Relaxed structures: Fm-3m TbN(100) on P3121 Te(10-10)

9 cells of TbN(100) on 4 of Te(10-10), with [013] along [1-21-3]; the film is strained by +2.3% and −4.5% in the plane and +0.7% along its normal. The learned potential PET-MAD placed the film on the substrate, for up to three pairs of terminations. DFT then relaxed up to 6 Å on each side of the interface, with the rest of the substrate held and the rest of the film rigid, and the same atoms of each slab alone.

The interface (81 N, 81 Tb and 72 Te atoms), relaxed in r2SCAN+rVV10:
234
Lattice="4.4666 5.9503 0 -13.3997 5.9503 0 0 0 57.6" pbc="T T F"
Te -10.651 5.838 6.874
Te -6.185 5.838 6.874
Te -1.718 5.838 6.874
Te 2.749 5.838 6.874
Te -3.398 1.902 7.787
Te 1.069 1.902 7.787
Te -7.864 7.852 7.787
Te -3.398 7.852 7.787
Te -6.116 3.876 8.899
Te -1.65 3.876 8.899
Te 2.817 3.876 8.899
Te -6.116 9.826 8.899
Te -12.827 5.936 10.795
Te -8.361 5.936 10.795
Te -3.894 5.936 10.795
Te 0.573 5.936 10.795
Te -1.185 1.983 11.808
Te -10.118 7.934 11.808
Te -5.651 7.934 11.808
Te -1.185 7.934 11.808
Te -8.341 3.967 12.834
Te -3.874 3.967 12.834
Te 0.592 3.967 12.834
Te -8.341 9.917 12.834
Te -10.574 5.95 14.65
Te -6.107 5.95 14.65
Te -1.641 5.95 14.65
Te 2.826 5.95 14.65
Te -3.418 1.983 15.676
Te 1.048 1.983 15.676
Te -7.885 7.934 15.676
Te -3.418 7.934 15.676
Te -6.107 3.967 16.702
Te -1.641 3.967 16.702
Te 2.826 3.967 16.702
Te -6.107 9.917 16.702
Te -12.807 5.95 18.518
Te -8.341 5.95 18.518
Te -3.874 5.95 18.518
Te 0.592 5.95 18.518
Te -1.185 1.983 19.544
Te -10.118 7.934 19.544
Te -5.651 7.934 19.544
Te -1.185 7.934 19.544
Te -8.341 3.967 20.571
Te -3.874 3.967 20.571
Te 0.592 3.967 20.571
Te -8.341 9.917 20.571
Te -10.574 5.95 22.387
Te -6.107 5.95 22.387
Te -1.641 5.95 22.387
Te 2.826 5.95 22.387
Te -3.418 1.983 23.413
Te 1.048 1.983 23.413
Te -7.885 7.934 23.413
Te -3.418 7.934 23.413
Te -6.133 3.977 24.442
Te -1.667 3.999 24.432
Te -6.076 9.925 24.426
Te 2.821 3.985 24.451
Te -8.433 5.623 26.243
Te -12.631 5.798 26.175
Te 0.657 5.954 26.303
Te -4.316 6.178 26.472
Te -1.056 1.816 27.242
Te -10.441 7.376 27.186
Te -6.511 7.533 27.541
Te -0.901 7.894 27.756
Te -3.544 4.02 28.1
Te 0.701 3.824 28.189
Te -4.715 9.867 29.054
Te -8.544 10.504 29.104
Tb -10.897 5.997 31.045
Tb -1.067 0.714 31.062
Tb -0.561 4.007 31.14
Tb -0.016 7.28 31.098
Tb -3.408 7.859 31.127
Tb -6.991 8.48 31.097
Tb -10.546 9.261 31.13
N 0.984 1.941 31.213
N -2.486 2.613 31.225
Tb -3.996 4.625 31.181
Tb -7.348 5.268 31.155
N 1.47 5.283 31.237
N -1.994 5.931 31.242
N -8.928 7.195 31.243
N -4.985 9.842 31.191
N -5.949 3.278 31.27
N -5.445 6.563 31.263
N -8.451 10.487 31.257
N -1.002 0.65 33.534
N -7.457 5.264 33.542
N -10.928 5.925 33.514
N -3.486 7.928 33.545
N -6.955 8.584 33.524
N -10.443 9.25 33.534
Tb -8.45 10.569 33.547
Tb 0.963 1.964 33.556
Tb -2.497 2.63 33.575
Tb -5.958 3.285 33.587
N -0.512 3.958 33.552
N -3.971 4.613 33.583
Tb 1.476 5.287 33.566
Tb -1.983 5.938 33.589
Tb -5.458 6.608 33.588
Tb -8.956 7.259 33.554
N -0.009 7.262 33.556
Tb -4.976 9.905 33.551
Tb -1.003 0.647 36.033
N 0.982 1.97 36.033
N -2.492 2.631 36.033
N -5.966 3.292 36.033
Tb -0.507 3.953 36.033
Tb -3.981 4.614 36.033
Tb -7.455 5.275 36.033
N 1.478 5.275 36.033
Tb -10.929 5.936 36.033
N -1.996 5.936 36.033
N -5.47 6.598 36.033
N -8.944 7.259 36.033
Tb -0.011 7.259 36.033
Tb -3.485 7.92 36.033
Tb -6.959 8.581 36.033
Tb -10.433 9.242 36.033
N -4.974 9.903 36.033
N -8.448 10.564 36.033
N -1.003 0.647 38.507
Tb 0.982 1.97 38.507
Tb -2.492 2.631 38.507
Tb -5.966 3.292 38.507
N -0.507 3.953 38.507
N -3.981 4.614 38.507
N -7.455 5.275 38.507
Tb 1.478 5.275 38.507
N -10.929 5.936 38.507
Tb -1.996 5.936 38.507
Tb -5.47 6.598 38.507
Tb -8.944 7.259 38.507
N -0.011 7.259 38.507
N -3.485 7.92 38.507
N -6.959 8.581 38.507
N -10.433 9.242 38.507
Tb -4.974 9.903 38.507
Tb -8.448 10.564 38.507
Tb -1.003 0.647 40.981
N 0.982 1.97 40.981
N -2.492 2.631 40.981
N -5.966 3.292 40.981
Tb -0.507 3.953 40.981
Tb -3.981 4.614 40.981
Tb -7.455 5.275 40.981
N 1.478 5.275 40.981
Tb -10.929 5.936 40.981
N -1.996 5.936 40.981
N -5.47 6.598 40.981
N -8.944 7.259 40.981
Tb -0.011 7.259 40.981
Tb -3.485 7.92 40.981
Tb -6.959 8.581 40.981
Tb -10.433 9.242 40.981
N -4.974 9.903 40.981
N -8.448 10.564 40.981
N -1.003 0.647 43.455
Tb 0.982 1.97 43.455
Tb -2.492 2.631 43.455
Tb -5.966 3.292 43.455
N -0.507 3.953 43.455
N -3.981 4.614 43.455
N -7.455 5.275 43.455
Tb 1.478 5.275 43.455
N -10.929 5.936 43.455
Tb -1.996 5.936 43.455
Tb -5.47 6.598 43.455
Tb -8.944 7.259 43.455
N -0.011 7.259 43.455
N -3.485 7.92 43.455
N -6.959 8.581 43.455
N -10.433 9.242 43.455
Tb -4.974 9.903 43.455
Tb -8.448 10.564 43.455
Tb -1.003 0.647 45.929
N 0.982 1.97 45.929
N -2.492 2.631 45.929
N -5.966 3.292 45.929
Tb -0.507 3.953 45.929
Tb -3.981 4.614 45.929
Tb -7.455 5.275 45.929
N 1.478 5.275 45.929
Tb -10.929 5.936 45.929
N -1.996 5.936 45.929
N -5.47 6.598 45.929
N -8.944 7.259 45.929
Tb -0.011 7.259 45.929
Tb -3.485 7.92 45.929
Tb -6.959 8.581 45.929
Tb -10.433 9.242 45.929
N -4.974 9.903 45.929
N -8.448 10.564 45.929
N -1.008 0.65 48.398
Tb 0.984 1.969 48.383
Tb -2.49 2.63 48.383
Tb -5.965 3.291 48.383
N -0.511 3.955 48.398
N -3.985 4.617 48.398
N -7.459 5.278 48.398
Tb 1.48 5.275 48.383
N -10.933 5.939 48.398
Tb -1.994 5.936 48.383
Tb -5.468 6.597 48.383
Tb -8.942 7.258 48.383
N -0.015 7.261 48.398
N -3.489 7.922 48.398
N -6.963 8.584 48.398
N -10.437 9.245 48.398
Tb -4.972 9.903 48.383
Tb -8.446 10.564 48.383
N 0.978 1.971 50.73
N -2.496 2.632 50.73
N -5.97 3.293 50.73
N 1.474 5.277 50.73
N -2 5.938 50.73
N -5.474 6.599 50.73
N -8.948 7.26 50.73
N -4.977 9.905 50.73
N -8.451 10.566 50.73
Tb -1.004 0.646 50.773
Tb -0.508 3.952 50.773
Tb -3.982 4.613 50.773
Tb -7.456 5.274 50.773
Tb -10.93 5.936 50.773
Tb -0.012 7.258 50.773
Tb -3.486 7.919 50.773
Tb -6.96 8.58 50.773
Tb -10.434 9.241 50.773

The strained slab of Fm-3m TbN(100) alone (81 N and 81 Tb atoms), relaxed in r2SCAN+rVV10:
162
Lattice="4.4666 5.9503 0 -13.3997 5.9503 0 0 0 33.6" pbc="T T F"
Tb -0.944 0.734 6.98
N 1.037 2.062 7.041
N -2.437 2.723 7.041
N -5.911 3.385 7.041
Tb -0.447 4.04 6.98
Tb -3.922 4.701 6.98
Tb -7.395 5.362 6.98
N 1.533 5.368 7.041
Tb -10.869 6.023 6.98
N -1.941 6.029 7.041
N -5.414 6.69 7.041
Tb 0.049 7.346 6.98
N -8.889 7.352 7.041
Tb -3.425 8.007 6.98
Tb -6.9 8.668 6.98
Tb -10.373 9.329 6.98
N -4.919 9.996 7.041
N -8.392 10.657 7.041
N -0.945 0.737 9.359
Tb 1.042 2.056 9.386
Tb -2.433 2.717 9.386
Tb -5.906 3.378 9.386
N -0.449 4.042 9.359
N -3.923 4.704 9.359
N -7.397 5.365 9.359
Tb 1.538 5.362 9.386
N -10.871 6.026 9.359
Tb -1.936 6.023 9.386
Tb -5.41 6.684 9.386
Tb -8.884 7.345 9.386
N 0.047 7.348 9.359
N -3.427 8.009 9.359
N -6.901 8.67 9.359
N -10.375 9.332 9.359
Tb -4.914 9.99 9.386
Tb -8.388 10.651 9.386
Tb -0.944 0.736 11.854
N 1.041 2.058 11.854
N -2.433 2.719 11.854
N -5.907 3.38 11.854
Tb -0.448 4.041 11.854
Tb -3.922 4.702 11.854
Tb -7.396 5.364 11.854
N 1.537 5.364 11.854
Tb -10.87 6.025 11.854
N -1.937 6.025 11.854
N -5.411 6.686 11.854
N -8.885 7.347 11.854
Tb 0.048 7.347 11.854
Tb -3.426 8.008 11.854
Tb -6.9 8.669 11.854
Tb -10.374 9.33 11.854
N -4.915 9.992 11.854
N -8.389 10.653 11.854
N -0.944 0.736 14.328
Tb 1.041 2.058 14.328
Tb -2.433 2.719 14.328
Tb -5.907 3.38 14.328
N -0.448 4.041 14.328
N -3.922 4.702 14.328
N -7.396 5.364 14.328
Tb 1.537 5.364 14.328
N -10.87 6.025 14.328
Tb -1.937 6.025 14.328
Tb -5.411 6.686 14.328
Tb -8.885 7.347 14.328
N 0.048 7.347 14.328
N -3.426 8.008 14.328
N -6.9 8.669 14.328
N -10.374 9.33 14.328
Tb -4.915 9.992 14.328
Tb -8.389 10.653 14.328
Tb -0.944 0.736 16.802
N 1.041 2.058 16.802
N -2.433 2.719 16.802
N -5.907 3.38 16.802
Tb -0.448 4.041 16.802
Tb -3.922 4.702 16.802
Tb -7.396 5.364 16.802
N 1.537 5.364 16.802
Tb -10.87 6.025 16.802
N -1.937 6.025 16.802
N -5.411 6.686 16.802
N -8.885 7.347 16.802
Tb 0.048 7.347 16.802
Tb -3.426 8.008 16.802
Tb -6.9 8.669 16.802
Tb -10.374 9.33 16.802
N -4.915 9.992 16.802
N -8.389 10.653 16.802
N -0.944 0.736 19.276
Tb 1.041 2.058 19.276
Tb -2.433 2.719 19.276
Tb -5.907 3.38 19.276
N -0.448 4.041 19.276
N -3.922 4.702 19.276
N -7.396 5.364 19.276
Tb 1.537 5.364 19.276
N -10.87 6.025 19.276
Tb -1.937 6.025 19.276
Tb -5.411 6.686 19.276
Tb -8.885 7.347 19.276
N 0.048 7.347 19.276
N -3.426 8.008 19.276
N -6.9 8.669 19.276
N -10.374 9.33 19.276
Tb -4.915 9.992 19.276
Tb -8.389 10.653 19.276
Tb -0.944 0.736 21.75
N 1.041 2.058 21.75
N -2.433 2.719 21.75
N -5.907 3.38 21.75
Tb -0.448 4.041 21.75
Tb -3.922 4.702 21.75
Tb -7.396 5.364 21.75
N 1.537 5.364 21.75
Tb -10.87 6.025 21.75
N -1.937 6.025 21.75
N -5.411 6.686 21.75
N -8.885 7.347 21.75
Tb 0.048 7.347 21.75
Tb -3.426 8.008 21.75
Tb -6.9 8.669 21.75
Tb -10.374 9.33 21.75
N -4.915 9.992 21.75
N -8.389 10.653 21.75
N -0.949 0.738 24.219
Tb 1.042 2.057 24.204
Tb -2.432 2.719 24.204
Tb -5.905 3.38 24.204
N -0.452 4.044 24.219
N -3.926 4.705 24.219
N -7.4 5.366 24.219
Tb 1.539 5.363 24.204
N -10.874 6.027 24.219
Tb -1.935 6.024 24.204
Tb -5.409 6.685 24.204
Tb -8.883 7.347 24.204
N 0.044 7.35 24.219
N -3.43 8.011 24.219
N -6.904 8.672 24.219
N -10.378 9.333 24.219
Tb -4.913 9.991 24.204
Tb -8.387 10.652 24.204
Tb -0.945 0.735 26.593
N 1.037 2.059 26.55
N -2.437 2.72 26.55
N -5.911 3.381 26.55
Tb -0.449 4.04 26.593
Tb -3.923 4.702 26.593
Tb -7.397 5.363 26.593
N 1.533 5.365 26.55
Tb -10.871 6.024 26.593
N -1.941 6.026 26.55
N -5.415 6.687 26.55
N -8.889 7.348 26.55
Tb 0.047 7.346 26.593
Tb -3.427 8.007 26.593
Tb -6.901 8.668 26.593
Tb -10.375 9.33 26.593
N -4.918 9.993 26.55
N -8.392 10.654 26.55
